Relaxed structures from a DFT study of these cases:
- a 2-atom Cu cluster on α-cristobalite SiO2(101) with 2.4 OSiMe3 and 2.4 OH per nm²
- a single Cu adatom on α-cristobalite SiO2(101) with 2.4 OSiMe3 and 2.4 OH per nm²
- a 3-atom Cu cluster on α-cristobalite SiO2(101) with 2.4 OSiMe3 and 2.4 OH per nm²
- a 4-atom Cu cluster on α-cristobalite SiO2(101) with 2.4 OSiMe3 and 2.4 OH per nm²
- a 5-atom Cu cluster on α-cristobalite SiO2(101) with 2.4 OSiMe3 and 2.4 OH per nm²
- a 6-atom Cu cluster on α-cristobalite SiO2(101) with 2.4 OSiMe3 and 2.4 OH per nm²

They can include metastable forms and reference structures, such as a clean host or a free molecule. Learned potentials proposed many of the starting structures, and made any amorphous part.

A slab (C12Cu3H48O64Si36, net moment 1 μB), relaxed in r2SCAN+rVV10 with the first 40 atoms held:
163
Lattice="12.8567 0 0 -2.0524 12.6918 0 0 0 30.6" pbc="T T F"
H 7.08 2.814 2
H 3.353 5.987 2
H -0.375 9.16 2
H 8.755 12.333 2
H 1.73 0.184 2.474
H 10.859 3.357 2.474
H 7.132 6.53 2.474
H 3.405 9.703 2.474
O 5.86 1.102 3.332
O 2.133 4.275 3.332
O 11.262 7.448 3.332
O 7.535 10.621 3.332
Si 6.589 2.542 3.355
Si 2.862 5.715 3.355
Si -0.866 8.888 3.355
Si 8.264 12.061 3.355
Si 2.254 0.294 3.843
O 9.266 0.518 3.774
Si 11.383 3.467 3.843
O 5.539 3.691 3.774
Si 7.656 6.64 3.843
O 1.812 6.864 3.774
Si 3.929 9.813 3.843
O 10.942 10.037 3.774
O 0 2.816 3.898
O 9.129 5.989 3.898
O 5.402 9.162 3.898
O 1.675 12.335 3.898
Si 5.232 0.017 4.345
O 2.383 1.84 4.29
Si 1.505 3.19 4.345
O 11.512 5.013 4.29
Si 10.634 6.363 4.345
O 7.785 8.186 4.29
Si 6.907 9.536 4.345
O 4.058 11.358 4.29
O 7.806 2.577 4.414
O 4.078 5.75 4.414
O 0.351 8.923 4.414
O 9.48 12.096 4.414
Si 9.104 1.718 4.836
Si 5.375 4.893 4.845
Si 1.65 8.072 4.832
O 10.405 2.677 4.868
O 6.683 5.841 4.866
O 2.958 9.017 4.863
Si 10.778 11.235 4.85
O -0.776 12.191 4.863
O 5.291 0.647 5.833
O 10.681 6.973 5.841
O 6.96 10.157 5.838
O 1.49 3.805 5.854
O 8.9 1.086 6.301
O 5.163 4.304 6.333
O 1.433 7.493 6.314
O 10.588 10.617 6.328
O 2.093 11.43 7.187
Si 4.832 0.195 7.312
O 0.411 1.947 7.33
O 9.592 5.125 7.335
O 5.937 8.224 7.262
Si 6.532 9.725 7.332
Si 1.088 3.409 7.376
Si 10.267 6.599 7.353
O 3.666 6.967 7.618
O 11.09 0.541 7.721
O 7.35 3.776 7.714
Si 2.172 7.558 7.742
Si 9.592 1.122 7.755
Si 5.837 4.338 7.798
O -0.098 10.066 7.762
Si -1.59 10.685 7.797
O 3.734 1.233 7.878
O 9.173 7.648 7.893
O 5.392 10.725 7.887
O 0.038 4.445 8.045
Si 8.845 4.032 8.243
O 6.085 0.208 8.326
Si 12.561 0.876 8.321
O 9.666 2.656 8.277
O 2.403 3.442 8.316
O 11.548 6.647 8.327
Si 5.121 7.247 8.26
O 2.254 9.066 8.331
O 7.781 9.813 8.344
Si 1.397 10.436 8.262
O -1.464 12.213 8.297
O 5.908 5.841 8.395
O 8.689 0.241 8.746
O 1.326 6.642 8.744
Si 3.623 2.526 8.838
O 4.986 3.399 8.79
O 10.358 9.832 8.821
Si 5.297 12.031 8.841
Si -0.048 5.812 8.91
Si 9.022 8.927 8.88
O 1.435 11.091 9.746
O 8.823 4.505 9.826
O 5.026 7.854 9.758
O 12.535 1.368 9.852
H 4.685 8.746 9.883
H 1.017 11.949 9.87
H 8.412 5.339 10.085
H 11.898 2.051 10.186
H 0.112 8.687 10.198
O 3.364 2.018 10.344
O 8.757 8.398 10.363
O 5.131 11.575 10.369
O -0.208 5.616 10.502
H 7.698 1.969 10.762
H 11.357 8.423 10.847
H 5.984 1.607 11.007
Cu 10.055 3.61 11.146
H 2.544 6.954 11.144
C -0.439 8.405 11.096
H 4.069 4.887 11.304
H 1.078 3.77 11.381
H 7.82 12.666 11.388
C 6.977 1.516 11.452
H 6.342 9.682 11.579
Si 0.124 6.743 11.705
H -0.253 9.183 11.841
Si 5.396 12.436 11.784
Si 3.212 2.624 11.879
H 5.351 3.81 11.861
H 7.494 5.9 11.882
H 0.862 2.088 12.049
C 4.315 4.112 12.034
H 9.271 5.908 12.022
C 1.952 6.799 12.048
Si 8.322 8.233 11.952
C 1.402 3.052 12.146
Cu 12.024 3.101 12.113
H 5.862 8.059 12.062
C 6.592 8.85 12.237
C 7.196 12.387 12.241
C 8.35 6.41 12.338
H 7.012 2.105 12.374
H 2.302 5.887 12.534
H 9.679 10.19 12.627
H 7.524 11.415 12.611
H 2.163 7.629 12.729
H 3.28 11.568 12.704
H 3.139 0.359 12.849
H 9.443 0.439 13.025
H 4.258 4.559 13.029
H 10.506 8.69 13.048
C 9.531 9.176 13.006
H 4.717 1.103 13.119
C 3.646 1.295 13.092
C 4.312 11.621 13.056
H 1.28 3.469 13.152
H 11.034 6.139 13.162
H 4.649 10.6 13.243
C -0.744 6.242 13.27
H 6.489 9.191 13.27
Cu 10.1 3.021 13.4
H 8.266 6.237 13.414
H -0.378 5.286 13.656
H -0.552 6.998 14.039
H 9.153 9.253 14.028
H 4.325 12.158 14.007
H 3.335 1.586 14.099

A slab (C12Cu3H48O64Si36, net moment 1 μB), relaxed in r2SCAN+rVV10 with the first 40 atoms held:
163
Lattice="12.8567 0 0 -2.0524 12.6918 0 0 0 30.6" pbc="T T F"
H 7.08 2.814 2
H 3.353 5.987 2
H -0.375 9.16 2
H 8.755 12.333 2
H 1.73 0.184 2.474
H 10.859 3.357 2.474
H 7.132 6.53 2.474
H 3.405 9.703 2.474
O 5.86 1.102 3.332
O 2.133 4.275 3.332
O 11.262 7.448 3.332
O 7.535 10.621 3.332
Si 6.589 2.542 3.355
Si 2.862 5.715 3.355
Si -0.866 8.888 3.355
Si 8.264 12.061 3.355
Si 2.254 0.294 3.843
O 9.266 0.518 3.774
Si 11.383 3.467 3.843
O 5.539 3.691 3.774
Si 7.656 6.64 3.843
O 1.812 6.864 3.774
Si 3.929 9.813 3.843
O 10.942 10.037 3.774
O 0 2.816 3.898
O 9.129 5.989 3.898
O 5.402 9.162 3.898
O 1.675 12.335 3.898
Si 5.232 0.017 4.345
O 2.383 1.84 4.29
Si 1.505 3.19 4.345
O 11.512 5.013 4.29
Si 10.634 6.363 4.345
O 7.785 8.186 4.29
Si 6.907 9.536 4.345
O 4.058 11.358 4.29
O 7.806 2.577 4.414
O 4.078 5.75 4.414
O 0.351 8.923 4.414
O 9.48 12.096 4.414
Si 9.103 1.724 4.834
Si 5.377 4.892 4.849
Si 1.647 8.067 4.838
O 10.412 2.671 4.867
O 6.681 5.846 4.866
O 2.957 9.012 4.867
Si 10.781 11.234 4.857
O -0.777 12.196 4.866
O 5.267 0.655 5.827
O 1.534 3.807 5.84
O 10.681 6.996 5.831
O 6.925 10.15 5.852
O 8.868 1.139 6.312
O 5.188 4.307 6.342
O 1.408 7.462 6.312
O 10.624 10.627 6.348
O 9.529 5.111 7.217
O 2.054 11.482 7.221
Si 4.783 0.258 7.317
O 0.419 1.947 7.312
Si 1.076 3.422 7.337
Si 10.188 6.586 7.309
O 5.755 8.296 7.264
Si 6.447 9.756 7.347
O 11.053 0.592 7.681
O 3.567 6.891 7.714
Si 9.565 1.201 7.76
O 3.709 1.347 7.831
O 7.331 3.783 7.826
Si 5.831 4.377 7.824
Si 2.092 7.545 7.769
O 9.078 7.633 7.829
O -0.026 4.486 7.858
O -0.121 10.104 7.92
Si -1.627 10.685 7.853
O 5.365 10.809 7.926
O 6.052 0.305 8.311
Si 12.516 0.906 8.293
O 9.681 2.718 8.321
O 2.331 3.506 8.344
Si 8.848 4.101 8.286
O 11.43 6.635 8.34
Si 5.035 7.262 8.28
O 2.237 9.069 8.283
Si 1.411 10.471 8.316
O 5.91 5.905 8.366
O 7.692 9.77 8.377
O -1.577 12.215 8.374
O 8.664 0.323 8.754
Si 3.575 2.598 8.842
O 4.917 3.503 8.822
Si -0.149 5.772 8.825
O 1.171 6.703 8.792
O 10.293 9.779 8.809
Si 5.256 12.139 8.848
Si 8.95 8.879 8.86
O 1.611 11.21 9.73
O 12.437 1.476 9.816
O 8.945 4.714 9.787
O 4.975 7.863 9.788
H 4.524 8.704 9.917
H 12 2.319 9.971
H 8.434 5.506 9.98
O 3.308 2.092 10.338
O 8.73 8.294 10.341
O -0.349 5.29 10.351
O 5.081 11.783 10.406
H 7.286 2.23 10.537
H 1.099 10.955 10.537
H -0.223 8.33 10.798
H 6.56 6.152 10.957
H 10.881 7.919 10.953
H 6.345 9.858 10.996
H 5.716 1.701 11.127
H 9.704 1.064 11.291
C 6.777 1.75 11.378
C -1.003 7.86 11.435
H 0.801 3.507 11.49
Cu -1.874 11.964 11.505
Si 7.49 0.063 11.717
H 3.761 4.883 11.652
Cu -0.66 9.999 11.74
H 7.852 12.053 11.67
Si -0.419 6.112 11.786
C 7.165 6.385 11.836
H 1.961 6.729 11.816
Si 7.909 8.095 11.773
C 9.336 0.257 11.929
Si 3.038 2.533 11.9
C 6.607 9.4 11.948
H 7.902 5.593 11.99
H 0.7 1.836 12.061
H 5.114 3.854 12.107
H 3.913 0.243 12.248
H 6.902 2.403 12.246
C 1.226 2.788 12.19
C 4.054 4.042 12.286
H 10.258 5.149 12.387
H -1.053 8.324 12.448
H 5.692 8.994 12.383
Cu 0.304 11.918 12.401
C 1.263 6.311 12.547
H 6.972 10.191 12.605
H 6.483 6.349 12.692
C 3.556 1.048 12.934
C 11.245 5.177 12.855
H 1.682 5.38 12.923
H 9.584 0.513 12.963
H 11.582 4.144 12.967
H 3.643 11.593 12.968
H 9.623 9.241 13.142
H 1.045 3.138 13.21
C 9.082 8.292 13.206
C 4.635 11.982 13.211
H 3.934 4.355 13.326
H 9.801 7.479 13.301
H 1.206 7.018 13.38
H 2.709 0.71 13.573
H 4.392 1.205 13.617
H 5.222 11.156 13.612
H 11.147 5.608 13.854
H 6.576 0.031 14.007
H 8.489 8.314 14.126

A slab (C12Cu3H48O64Si36, net moment 1 μB), relaxed in r2SCAN+rVV10 with the first 40 atoms held:
163
Lattice="12.8567 0 0 -2.0524 12.6918 0 0 0 30.6" pbc="T T F"
H 7.08 2.814 2
H 3.353 5.987 2
H -0.375 9.16 2
H 8.755 12.333 2
H 1.73 0.184 2.474
H 10.859 3.357 2.474
H 7.132 6.53 2.474
H 3.405 9.703 2.474
O 5.86 1.102 3.332
O 2.133 4.275 3.332
O 11.262 7.448 3.332
O 7.535 10.621 3.332
Si 6.589 2.542 3.355
Si 2.862 5.715 3.355
Si -0.866 8.888 3.355
Si 8.264 12.061 3.355
Si 2.254 0.294 3.843
O 9.266 0.518 3.774
Si 11.383 3.467 3.843
O 5.539 3.691 3.774
Si 7.656 6.64 3.843
O 1.812 6.864 3.774
Si 3.929 9.813 3.843
O 10.942 10.037 3.774
O 0 2.816 3.898
O 9.129 5.989 3.898
O 5.402 9.162 3.898
O 1.675 12.335 3.898
Si 5.232 0.017 4.345
O 2.383 1.84 4.29
Si 1.505 3.19 4.345
O 11.512 5.013 4.29
Si 10.634 6.363 4.345
O 7.785 8.186 4.29
Si 6.907 9.536 4.345
O 4.058 11.358 4.29
O 7.806 2.577 4.414
O 4.078 5.75 4.414
O 0.351 8.923 4.414
O 9.48 12.096 4.414
Si 9.106 1.724 4.834
Si 1.648 8.068 4.839
Si 10.778 11.231 4.846
O 10.412 2.673 4.867
Si 5.377 4.892 4.851
O 6.682 5.846 4.866
O 2.956 9.016 4.866
O -0.78 12.197 4.868
O 5.26 0.643 5.832
O 1.521 3.816 5.843
O 10.678 7.004 5.827
O 6.932 10.154 5.849
O 8.905 1.125 6.313
O 5.193 4.308 6.345
O 1.425 7.472 6.318
O 10.593 10.578 6.309
Si 4.764 0.281 7.329
O 9.533 5.152 7.253
Si 10.187 6.629 7.317
O 5.757 8.321 7.28
Si 6.445 9.782 7.346
O 2.004 11.522 7.282
O 0.356 2.045 7.364
Si 1.075 3.497 7.36
O 3.582 6.908 7.729
O 11.055 0.588 7.775
Si 9.567 1.219 7.777
O 3.699 1.39 7.814
O 7.341 3.794 7.827
Si 5.839 4.386 7.827
Si 2.12 7.59 7.768
O 9.08 7.689 7.82
O -0.128 10.045 7.841
Si -1.617 10.662 7.789
O 0.005 4.58 7.899
O 5.363 10.852 7.893
O -1.488 12.23 8.186
O 6.027 0.323 8.329
Si 12.558 0.885 8.256
O 9.704 2.744 8.293
Si 8.854 4.119 8.299
O 11.434 6.712 8.341
Si 5.052 7.275 8.294
O 2.286 9.12 8.256
Si 1.367 10.46 8.33
O 2.335 3.54 8.36
O 5.926 5.917 8.359
O 7.679 9.809 8.391
O 8.64 0.366 8.763
O 4.924 3.521 8.83
O 1.185 6.798 8.813
O 10.281 9.847 8.797
Si 5.244 12.159 8.845
Si 3.579 2.62 8.855
Si -0.14 5.875 8.855
Si 8.95 8.926 8.861
O 8.952 4.686 9.813
O 5 7.858 9.809
O 1.421 11.041 9.832
O 12.628 1.272 9.863
H 4.563 8.702 9.958
H 8.371 5.404 10.08
H 12.285 2.107 10.202
O 3.308 2.077 10.335
H 0.584 11.297 10.29
O -0.343 5.454 10.397
O 8.774 8.361 10.351
O 5.082 11.768 10.394
H 7.47 2.239 10.569
H -0.053 8.534 10.736
H 6.673 6.166 10.962
H 11.057 8.154 10.978
H 5.852 1.731 11.052
H 6.322 9.831 11.053
Cu -1.595 12.466 11.056
H 9.776 1.054 11.396
C 6.898 1.753 11.363
H 0.834 3.53 11.447
H 3.804 4.93 11.415
C -0.802 8.11 11.421
H 7.869 11.992 11.389
Cu -1.11 10.322 11.573
Si 7.548 0.039 11.705
H 2.129 6.865 11.664
Si -0.274 6.339 11.802
C 7.267 6.405 11.848
Si 7.978 8.13 11.795
C 9.412 0.139 11.869
Si 3.106 2.591 11.902
H 5.171 3.932 11.896
H 8.016 5.628 12.016
C 6.642 9.396 11.997
C 4.121 4.143 12.104
H 0.765 1.923 12.236
C 1.291 2.887 12.204
H 6.979 2.383 12.253
C 1.463 6.479 12.439
H -0.778 8.627 12.409
H 5.763 8.961 12.478
H 10.438 5.406 12.58
H 7.007 10.206 12.629
H 3.189 0.291 12.748
H 6.573 6.35 12.692
H 1.865 5.53 12.787
H 9.734 0.157 12.914
C 3.646 1.24 13.047
C 11.45 5.47 12.985
H 3.636 11.727 12.971
H 4.727 1.113 13.07
H 11.806 4.448 13.136
H 4.054 4.544 13.119
H 1.14 3.351 13.182
H 9.961 7.607 13.238
C 9.171 8.355 13.2
H 9.635 9.35 13.17
C 4.671 11.988 13.198
H 1.489 7.181 13.277
Cu -1.834 11.768 13.256
H 5.176 11.087 13.543
H 6.715 0.009 14.026
H 11.405 5.955 13.962
H 3.309 1.454 14.065
H 8.613 8.291 14.139

A slab (C12Cu3H48O64Si36, net moment 1 μB), relaxed in r2SCAN+rVV10 with the first 40 atoms held:
163
Lattice="12.8567 0 0 -2.0524 12.6918 0 0 0 30.6" pbc="T T F"
H 7.08 2.814 2
H 3.353 5.987 2
H -0.375 9.16 2
H 8.755 12.333 2
H 1.73 0.184 2.474
H 10.859 3.357 2.474
H 7.132 6.53 2.474
H 3.405 9.703 2.474
O 5.86 1.102 3.332
O 2.133 4.275 3.332
O 11.262 7.448 3.332
O 7.535 10.621 3.332
Si 6.589 2.542 3.355
Si 2.862 5.715 3.355
Si -0.866 8.888 3.355
Si 8.264 12.061 3.355
Si 2.254 0.294 3.843
O 9.266 0.518 3.774
Si 11.383 3.467 3.843
O 5.539 3.691 3.774
Si 7.656 6.64 3.843
O 1.812 6.864 3.774
Si 3.929 9.813 3.843
O 10.942 10.037 3.774
O 0 2.816 3.898
O 9.129 5.989 3.898
O 5.402 9.162 3.898
O 1.675 12.335 3.898
Si 5.232 0.017 4.345
O 2.383 1.84 4.29
Si 1.505 3.19 4.345
O 11.512 5.013 4.29
Si 10.634 6.363 4.345
O 7.785 8.186 4.29
Si 6.907 9.536 4.345
O 4.058 11.358 4.29
O 7.806 2.577 4.414
O 4.078 5.75 4.414
O 0.351 8.923 4.414
O 9.48 12.096 4.414
Si 9.105 1.724 4.833
Si 5.378 4.892 4.849
Si 1.649 8.069 4.838
Si 10.779 11.231 4.846
O 10.412 2.672 4.866
O 6.681 5.846 4.864
O 2.956 9.016 4.864
O -0.781 12.196 4.867
O 5.262 0.638 5.834
O 1.517 3.815 5.843
O 10.675 7.006 5.826
O 6.934 10.157 5.846
O 8.901 1.125 6.31
O 5.193 4.306 6.342
O 1.43 7.472 6.317
O 10.594 10.579 6.311
O 9.539 5.146 7.247
Si 4.77 0.274 7.331
Si 10.19 6.625 7.316
O 5.764 8.316 7.271
Si 6.449 9.779 7.341
O 2.009 11.517 7.283
O 0.365 2.038 7.364
Si 1.079 3.491 7.361
O 3.59 6.911 7.728
O 11.056 0.588 7.761
Si 9.567 1.215 7.771
O 3.706 1.381 7.821
O 7.345 3.792 7.814
Si 5.843 4.382 7.821
Si 2.126 7.588 7.767
O 9.082 7.677 7.83
O -0.128 10.047 7.844
Si -1.619 10.658 7.792
O 0.008 4.566 7.913
O 5.367 10.845 7.89
O -1.497 12.224 8.196
O 6.033 0.313 8.333
Si 12.555 0.883 8.252
O 9.704 2.739 8.29
Si 8.856 4.115 8.291
O 11.442 6.707 8.332
Si 5.062 7.272 8.288
O 2.283 9.116 8.259
Si 1.369 10.458 8.331
O 2.344 3.534 8.354
O 5.931 5.912 8.354
O 7.683 9.805 8.383
O 8.646 0.359 8.759
O 4.933 3.515 8.825
O 1.193 6.787 8.807
O 10.281 9.837 8.797
Si 5.251 12.15 8.845
Si 3.586 2.616 8.854
Si -0.136 5.872 8.856
Si 8.947 8.92 8.864
O 8.95 4.683 9.803
O 5.02 7.856 9.801
O 1.425 11.038 9.833
O 12.608 1.279 9.858
H 4.626 8.722 9.948
H 8.382 5.415 10.059
H 12.28 2.125 10.184
O 3.316 2.081 10.337
H 0.59 11.311 10.285
O -0.342 5.47 10.402
O 8.753 8.364 10.354
O 5.097 11.746 10.391
H 7.507 2.214 10.637
H -0.034 8.552 10.709
H 5.853 1.721 11.006
H 6.706 6.12 11.045
H 11.076 8.187 10.966
H 6.385 9.905 11.14
Cu -1.595 12.496 11.064
H 9.79 0.679 11.222
C 6.876 1.722 11.384
H 0.833 3.558 11.418
H 3.809 4.959 11.359
C -0.78 8.138 11.402
H 2.142 6.886 11.644
Cu -1.096 10.355 11.578
Si 5.432 12.687 11.738
Si -0.261 6.368 11.798
Si 7.984 8.119 11.811
Si 3.108 2.63 11.892
H 5.173 3.962 11.854
C 7.345 6.369 11.899
C 9.325 0.101 12.025
H 8.12 5.609 12.016
C 6.569 9.299 12.026
C 4.125 4.184 12.063
H 7.784 11.83 12.073
H 0.77 1.956 12.218
C 1.29 2.924 12.181
H 6.908 2.336 12.288
H 5.647 8.764 12.261
C 1.478 6.508 12.426
H -0.744 8.662 12.386
H 10.448 5.464 12.602
H 3.183 0.354 12.804
H 1.88 5.562 12.782
H 6.702 6.295 12.781
H 6.785 9.977 12.852
H 3.471 11.735 12.876
H 9.53 0.623 12.964
C 11.464 5.522 12.998
H 4.723 1.182 13.104
C 3.643 1.31 13.075
H 4.064 4.605 13.07
H 9.61 9.438 13.135
H 1.133 3.393 13.156
H 11.81 4.499 13.158
H 10.015 7.715 13.221
C 9.19 8.425 13.19
C 4.512 11.91 13.154
H 1.509 7.219 13.256
Cu -1.777 11.808 13.271
H 4.944 10.953 13.443
H 11.431 6.02 13.969
H 4.52 12.559 14.033
H 3.304 1.556 14.085
H 8.656 8.35 14.142

A slab (C12Cu3H48O64Si36, net moment 1 μB), relaxed in PBEsol with the first 40 atoms held:
163
Lattice="12.8567 0 0 -2.0524 12.6918 0 0 0 30.6" pbc="T T F"
H 7.08 2.814 2
H 3.353 5.987 2
H -0.375 9.16 2
H 8.755 12.333 2
H 1.73 0.184 2.474
H 10.859 3.357 2.474
H 7.132 6.53 2.474
H 3.405 9.703 2.474
O 5.86 1.102 3.332
O 2.133 4.275 3.332
O 11.262 7.448 3.332
O 7.535 10.621 3.332
Si 6.589 2.542 3.355
Si 2.862 5.715 3.355
Si -0.866 8.888 3.355
Si 8.264 12.061 3.355
Si 2.254 0.294 3.843
O 9.266 0.518 3.774
Si 11.383 3.467 3.843
O 5.539 3.691 3.774
Si 7.656 6.64 3.843
O 1.812 6.864 3.774
Si 3.929 9.813 3.843
O 10.942 10.037 3.774
O 0 2.816 3.898
O 9.129 5.989 3.898
O 5.402 9.162 3.898
O 1.675 12.335 3.898
Si 5.232 0.017 4.345
O 2.383 1.84 4.29
Si 1.505 3.19 4.345
O 11.512 5.013 4.29
Si 10.634 6.363 4.345
O 7.785 8.186 4.29
Si 6.907 9.536 4.345
O 4.058 11.358 4.29
O 7.806 2.577 4.414
O 4.078 5.75 4.414
O 0.351 8.923 4.414
O 9.48 12.096 4.414
Si 9.104 1.722 4.844
O 10.416 2.671 4.884
Si 5.38 4.891 4.858
O 6.688 5.848 4.882
Si 1.649 8.066 4.852
O 2.963 9.014 4.883
Si 10.783 11.233 4.871
O -0.769 12.195 4.881
O 5.272 0.632 5.848
O 1.54 3.808 5.85
O 10.678 6.992 5.845
O 6.938 10.15 5.861
O 8.85 1.13 6.326
O 1.407 7.473 6.339
O 5.185 4.309 6.359
O 10.618 10.64 6.375
O 0.45 1.92 7.313
O 9.551 5.104 7.26
Si 10.211 6.583 7.341
O 5.779 8.289 7.28
O 2.089 11.464 7.307
Si 4.817 0.246 7.359
Si 1.096 3.404 7.356
Si 6.471 9.754 7.366
O 11.07 0.567 7.642
O 3.585 6.892 7.724
Si 9.585 1.189 7.765
O 7.347 3.77 7.827
Si 5.845 4.377 7.841
Si 2.103 7.544 7.8
O 3.735 1.334 7.879
O -0.017 4.455 7.901
O 9.103 7.627 7.89
O -0.118 10.105 7.934
Si -1.625 10.702 7.885
O 5.384 10.807 7.953
Si 12.511 0.913 8.313
O 9.72 2.708 8.33
Si 8.861 4.083 8.319
Si 5.052 7.264 8.308
O 6.093 0.315 8.358
O 2.354 3.501 8.369
O 5.933 5.904 8.404
O 11.467 6.637 8.367
O 2.237 9.056 8.364
O 7.713 9.775 8.409
Si 1.403 10.464 8.393
O -1.572 12.223 8.445
O 8.71 0.319 8.803
O 1.21 6.672 8.834
Si 3.602 2.596 8.885
O 4.947 3.505 8.861
Si -0.125 5.752 8.867
Si 8.97 8.883 8.916
O 10.313 9.792 8.868
Si 5.296 12.132 8.894
O 12.358 1.541 9.809
O 8.943 4.647 9.844
O 4.986 7.863 9.824
O 1.552 11.183 9.831
H 11.889 2.391 9.87
H 4.554 8.728 9.931
H 8.332 5.362 10.096
O 3.352 2.104 10.396
O -0.336 5.272 10.4
O 8.755 8.339 10.42
O 5.125 11.74 10.453
H 1.007 10.917 10.634
H 7.441 2.239 10.837
H 6.619 6.112 10.928
H 10.955 7.946 11.022
H -0.111 8.322 10.985
H 5.785 1.67 11.148
H 6.367 9.892 11.2
H 9.813 0.569 11.322
C 6.81 1.682 11.549
H 0.778 3.446 11.543
C -0.949 7.84 11.56
H 3.795 4.857 11.836
C 7.224 6.313 11.828
Si 7.926 8.044 11.842
Si 5.417 12.653 11.836
Si -0.402 6.066 11.861
H 2 6.64 11.94
H 0.707 1.735 12.03
Si 3.037 2.495 11.971
H 7.981 5.525 11.968
Cu -0.52 9.895 12.01
C 6.56 9.278 12.09
C 9.298 0.105 12.179
H 3.853 0.183 12.231
C 1.211 2.698 12.223
H 5.121 3.771 12.309
H 10.27 5.046 12.401
H 5.623 8.764 12.351
H 7.745 11.838 12.389
H 6.809 2.247 12.496
C 4.05 3.982 12.453
C 1.277 6.205 12.649
H -1.066 8.246 12.606
Cu 0.343 11.879 12.632
H 6.53 6.228 12.682
C 11.245 5.122 12.908
H 6.823 9.955 12.916
H 3.471 11.565 12.943
C 3.552 0.984 12.973
H 1.669 5.238 12.992
H 9.453 0.76 13.054
H 11.617 4.097 13.071
Cu 10.954 11.463 13.052
C 4.506 11.811 13.232
H 0.998 2.991 13.265
H 9.84 7.396 13.335
C 9.094 8.202 13.287
H 9.623 9.177 13.278
H 3.89 4.253 13.509
H 1.22 6.879 13.52
H 4.996 10.873 13.528
H 4.434 1.1 13.619
H 2.703 0.691 13.658
H 11.099 5.59 13.895
H 4.47 12.466 14.118
H 8.498 8.158 14.214

A slab (C12Cu3H48O64Si36, net moment 1 μB), relaxed in rev-vdW-DF2 with the first 40 atoms held:
163
Lattice="12.8567 0 0 -2.0524 12.6918 0 0 0 30.6" pbc="T T F"
H 7.08 2.814 2
H 3.353 5.987 2
H -0.375 9.16 2
H 8.755 12.333 2
H 1.73 0.184 2.474
H 10.859 3.357 2.474
H 7.132 6.53 2.474
H 3.405 9.703 2.474
O 5.86 1.102 3.332
O 2.133 4.275 3.332
O 11.262 7.448 3.332
O 7.535 10.621 3.332
Si 6.589 2.542 3.355
Si 2.862 5.715 3.355
Si -0.866 8.888 3.355
Si 8.264 12.061 3.355
Si 2.254 0.294 3.843
O 9.266 0.518 3.774
Si 11.383 3.467 3.843
O 5.539 3.691 3.774
Si 7.656 6.64 3.843
O 1.812 6.864 3.774
Si 3.929 9.813 3.843
O 10.942 10.037 3.774
O 0 2.816 3.898
O 9.129 5.989 3.898
O 5.402 9.162 3.898
O 1.675 12.335 3.898
Si 5.232 0.017 4.345
O 2.383 1.84 4.29
Si 1.505 3.19 4.345
O 11.512 5.013 4.29
Si 10.634 6.363 4.345
O 7.785 8.186 4.29
Si 6.907 9.536 4.345
O 4.058 11.358 4.29
O 7.806 2.577 4.414
O 4.078 5.75 4.414
O 0.351 8.923 4.414
O 9.48 12.096 4.414
Si 9.104 1.72 4.851
O 10.419 2.671 4.893
Si 5.378 4.888 4.866
O 6.689 5.848 4.893
Si 1.647 8.063 4.857
O 2.965 9.012 4.894
Si 10.782 11.23 4.879
O -0.767 12.194 4.891
O 5.268 0.652 5.842
O 1.55 3.818 5.849
O 10.68 7.008 5.841
O 6.923 10.153 5.866
O 8.851 1.119 6.332
O 1.387 7.454 6.338
O 5.176 4.288 6.362
O 10.613 10.625 6.383
O 9.508 5.115 7.224
Si 4.778 0.256 7.341
O 0.425 1.921 7.287
Si 1.07 3.41 7.345
Si 10.176 6.596 7.326
O 5.741 8.295 7.293
O 2.061 11.463 7.26
Si 6.432 9.767 7.371
O 11.06 0.545 7.684
O 3.564 6.847 7.727
Si 9.575 1.183 7.78
O 3.677 1.342 7.841
O 7.333 3.734 7.846
Si 5.833 4.356 7.85
Si 2.086 7.519 7.801
O -0.061 4.466 7.855
O 9.059 7.647 7.856
Si -1.632 10.687 7.9
O 5.336 10.824 7.947
O -0.125 10.075 7.96
Si 12.519 0.909 8.317
O 9.725 2.714 8.33
Si 8.854 4.085 8.306
Si 5.031 7.242 8.311
O 2.248 9.044 8.344
O 6.041 0.337 8.359
O 2.305 3.507 8.394
O 5.939 5.893 8.394
O 11.417 6.64 8.378
O 7.67 9.794 8.427
Si 1.412 10.454 8.368
O -1.554 12.219 8.441
O 8.672 0.33 8.807
O 1.17 6.669 8.839
Si 3.559 2.584 8.881
O 4.91 3.497 8.865
Si -0.168 5.743 8.854
Si 8.929 8.885 8.912
O 10.281 9.792 8.88
Si 5.247 12.151 8.895
O 12.405 1.557 9.812
O 8.954 4.691 9.821
O 4.944 7.826 9.837
O 1.606 11.205 9.79
H 11.956 2.417 9.891
H 8.439 5.494 10.012
H 4.458 8.659 9.964
O 3.317 2.058 10.386
O -0.376 5.225 10.379
O 8.701 8.287 10.399
O 5.076 11.786 10.463
H 1.123 10.928 10.615
H 7.432 2.277 10.665
H -0.242 8.283 10.858
H 10.856 7.877 10.978
H 5.805 1.764 11.143
H 6.534 6.102 11.053
H 6.277 9.828 11.085
H 9.799 0.95 11.355
C 6.856 1.781 11.461
H 0.787 3.477 11.522
C -1.032 7.8 11.483
H 3.774 4.922 11.591
Si 7.515 0.061 11.791
Si -0.441 6.047 11.832
H 1.96 6.63 11.818
Si 7.879 8.067 11.847
H 7.853 11.938 11.824
Si 3.056 2.562 11.947
C 7.177 6.333 11.915
C 9.373 0.188 12.024
H 7.939 5.547 12.026
C 6.53 9.335 12.03
Cu -0.481 9.92 11.987
H 0.73 1.801 12.114
H 5.135 3.904 12.099
C 1.234 2.775 12.239
Cu -1.906 11.804 12.166
C 4.068 4.102 12.266
H 3.992 0.306 12.373
H 6.943 2.408 12.364
H 5.612 8.876 12.426
H 10.232 5.062 12.45
H -1.122 8.25 12.507
C 1.252 6.277 12.585
H 6.854 10.109 12.736
Cu 0.432 11.879 12.651
H 6.531 6.274 12.807
C 11.227 5.105 12.917
C 3.624 1.128 13.041
H 1.663 5.37 13.041
H 3.636 11.579 13.018
H 9.608 0.484 13.06
H 11.575 4.07 13.052
H 9.586 9.258 13.224
H 1.041 3.132 13.263
H 3.943 4.458 13.301
C 9.047 8.298 13.292
C 4.626 11.983 13.282
H 1.2 7.056 13.363
H 9.776 7.487 13.41
H 2.777 0.805 13.697
H 4.466 1.334 13.718
H 5.214 11.16 13.709
H 11.131 5.562 13.912
H 6.54 0.045 14.073
H 8.435 8.329 14.21
